Relaxed surfaces of LaCu5Sn (Pnma)

Miller indices refer to the conventional cell with roughly a = 8.4 Å, b = 5.1 Å, c = 10.6 Å. A slab's termination, or an adsorbate's site, needn't be the most stable one. Unless it was free, the lattice is the bulk crystal's, which may come from another functional.

A (001) slab (20 Cu, 4 La and 4 Sn atoms), relaxed in RPBE with the first 14 atoms held:
28
Lattice="5.1913 0 0 0 8.5313 0 0 0 26.0099" pbc="T T F"
Cu 3.893 7.928 6.686
Cu 1.298 0.221 6.916
La 3.893 2.232 7.52
Cu 1.298 3.924 7.998
Sn 3.893 5.452 8.089
Cu 2.62 7.888 8.858
Cu 5.167 7.888 8.858
Cu 1.298 1.554 9.239
Cu 1.298 5.842 9.585
Cu 0.004 3.668 10.132
Cu 2.591 3.668 10.132
Sn 3.893 1.195 10.664
Cu 1.298 7.977 11.009
La 3.893 6.449 11.521
Cu 1.298 4.901 11.988
Cu 3.893 3.606 12.331
La 1.298 2.079 12.889
Cu 3.893 0.474 13.344
Sn 1.298 7.31 13.656
Cu 0.01 4.835 14.193
Cu 2.586 4.835 14.193
Cu 3.893 2.671 14.759
Cu 3.893 7 15.138
Cu 0.014 0.624 15.54
Cu 2.581 0.624 15.54
Sn 1.298 3.048 16.292
Cu 3.893 4.635 16.327
La 1.298 6.331 16.712

A (001) slab with O added as an adsorbate (40 Cu, 8 La, 1 O and 8 Sn atoms), relaxed in RPBE with the first 28 atoms held:
57
Lattice="5.1913 8.5313 0 -5.1913 8.5313 0 0 0 26.0099" pbc="T T F"
Cu -1.298 7.928 6.686
Cu 3.893 7.928 6.686
Cu -3.893 8.753 6.916
Cu 1.298 8.753 6.916
La -1.298 2.232 7.52
La -1.298 10.763 7.52
Cu 1.298 3.924 7.998
Cu 1.298 12.455 7.998
Sn -1.298 5.452 8.089
Sn -1.298 13.983 8.089
Cu -2.571 7.888 8.858
Cu -0.025 7.888 8.858
Cu 2.62 7.888 8.858
Cu -0.025 16.419 8.858
Cu -3.893 10.085 9.239
Cu 1.298 10.085 9.239
Cu 1.298 5.842 9.585
Cu 1.298 14.373 9.585
Cu 0.004 3.668 10.132
Cu -2.6 12.199 10.132
Cu 0.004 12.199 10.132
Cu 2.591 12.199 10.132
Sn -1.298 9.726 10.664
Sn 3.893 9.726 10.664
Cu -3.893 7.977 11.009
Cu 1.298 7.977 11.009
La -1.298 6.449 11.521
La 3.893 6.449 11.521
Cu 1.293 4.902 12.021
Cu 1.302 13.435 12.022
Cu -1.297 3.604 12.326
Cu -1.298 12.143 12.369
La 1.309 10.59 12.848
La -3.905 10.589 12.853
Cu 3.893 8.965 13.317
Cu -1.297 9.145 13.255
Sn -3.922 7.268 13.7
Sn 1.327 7.269 13.696
Cu 2.55 4.83 14.246
Cu -2.558 4.8 14.271
Cu -0.036 4.8 14.269
Cu 0.046 13.361 14.251
Cu -1.301 2.593 14.694
Cu -1.297 7.128 14.739
Cu -1.295 11.252 14.803
Cu 3.893 6.973 15.041
Cu 0.055 0.609 15.467
Cu 2.544 9.137 15.468
Cu -2.594 9.172 15.486
Cu 0.001 9.173 15.485
Sn 1.348 3.036 16.248
Sn 1.259 11.565 16.242
Cu -1.304 13.262 16.355
Cu -1.286 4.123 16.537
La -3.279 6.303 16.945
La 0.7 6.311 16.941
O -1.288 5.85 17.783

A (001) slab with O added as an adsorbate (40 Cu, 8 La, 1 O and 8 Sn atoms), relaxed in RPBE with the first 28 atoms held:
57
Lattice="5.1913 8.5313 0 -5.1913 8.5313 0 0 0 26.0099" pbc="T T F"
La 1.298 6.337 6.797
La 1.298 14.868 6.797
Sn 1.298 3.054 7.248
Cu -1.298 4.668 7.19
Sn 1.298 11.585 7.248
Cu -1.298 13.199 7.19
Cu 0.016 0.643 7.99
Cu -2.612 9.175 7.99
Cu 0.016 9.175 7.99
Cu 2.58 9.175 7.99
Cu -1.298 7.021 8.382
Cu 3.893 7.021 8.382
Cu -1.298 2.697 8.74
Cu -1.298 11.229 8.74
Cu -2.606 4.852 9.328
Cu 0.01 4.852 9.328
Cu 2.586 4.852 9.328
Cu 0.01 13.383 9.328
Sn -3.893 7.336 9.838
Sn 1.298 7.336 9.838
Cu -1.298 9.086 10.184
Cu 3.893 9.086 10.184
La -3.893 10.613 10.695
La 1.298 10.613 10.695
Cu -1.298 3.586 11.164
Cu -1.298 12.117 11.164
Cu 1.298 4.946 11.521
Cu 1.298 13.477 11.521
La -1.283 6.459 12.004
La 3.879 6.459 12.004
Cu -3.893 7.933 12.43
Cu 1.298 8.086 12.487
Sn -1.264 9.796 12.913
Sn 3.86 9.796 12.913
Cu 0.023 3.709 13.429
Cu -2.619 12.24 13.429
Cu -0.018 12.216 13.396
Cu 2.613 12.216 13.396
Cu 1.298 5.919 13.869
Cu -3.893 10.003 13.875
Cu 1.298 14.355 13.947
Cu 1.298 10.124 14.303
Cu -2.583 7.912 14.617
Cu -0.022 7.943 14.64
Cu 2.618 7.943 14.64
Cu -0.013 16.443 14.617
Sn -1.359 5.4 15.357
Sn -1.237 13.932 15.357
Cu 1.298 12.388 15.544
Cu 1.298 4.311 15.643
La -0.723 2.175 16.298
La -1.873 10.706 16.298
Cu 1.298 8.759 16.591
Cu -3.893 8.014 16.702
Cu -1.261 7.763 16.773
Cu 3.856 7.763 16.773
O 1.298 2.766 17

A (001) slab (40 Cu, 8 La and 8 Sn atoms), relaxed in RPBE with the first 28 atoms held:
56
Lattice="5.1913 8.5313 0 -5.1913 8.5313 0 0 0 26.0099" pbc="T T F"
Cu -1.298 7.928 6.686
Cu 3.893 7.928 6.686
Cu -3.893 8.753 6.916
Cu 1.298 8.753 6.916
La -1.298 2.232 7.52
La -1.298 10.763 7.52
Cu 1.298 3.924 7.998
Cu 1.298 12.455 7.998
Sn -1.298 5.452 8.089
Sn -1.298 13.983 8.089
Cu -2.571 7.888 8.858
Cu -0.025 7.888 8.858
Cu 2.62 7.888 8.858
Cu -0.025 16.419 8.858
Cu -3.893 10.085 9.239
Cu 1.298 10.085 9.239
Cu 1.298 5.842 9.585
Cu 1.298 14.373 9.585
Cu 0.004 3.668 10.132
Cu -2.6 12.199 10.132
Cu 0.004 12.199 10.132
Cu 2.591 12.199 10.132
Sn -1.298 9.726 10.664
Sn 3.893 9.726 10.664
Cu -3.893 7.977 11.009
Cu 1.298 7.977 11.009
La -1.298 6.449 11.521
La 3.893 6.449 11.521
Cu 1.298 4.907 11.988
Cu 1.297 13.438 11.988
Cu -1.298 3.607 12.333
Cu -1.298 12.137 12.332
La -3.897 10.613 12.878
La 1.301 10.613 12.879
Cu -1.298 9.009 13.346
Cu 3.894 9.002 13.344
Sn -3.901 7.311 13.659
Sn 1.305 7.311 13.658
Cu -2.608 4.834 14.195
Cu 0.011 4.835 14.195
Cu 2.585 4.833 14.194
Cu 0.01 13.364 14.194
Cu -1.296 2.671 14.758
Cu -1.298 11.205 14.759
Cu -1.299 7.002 15.136
Cu 3.893 6.995 15.133
Cu 0.011 0.62 15.546
Cu -2.613 9.158 15.538
Cu 0.016 9.158 15.539
Cu 2.584 9.153 15.545
Sn 1.291 3.047 16.289
Cu -1.298 4.632 16.328
Sn 1.304 11.578 16.29
Cu -1.298 13.167 16.332
La 1.296 6.334 16.711
La 1.298 14.865 16.711
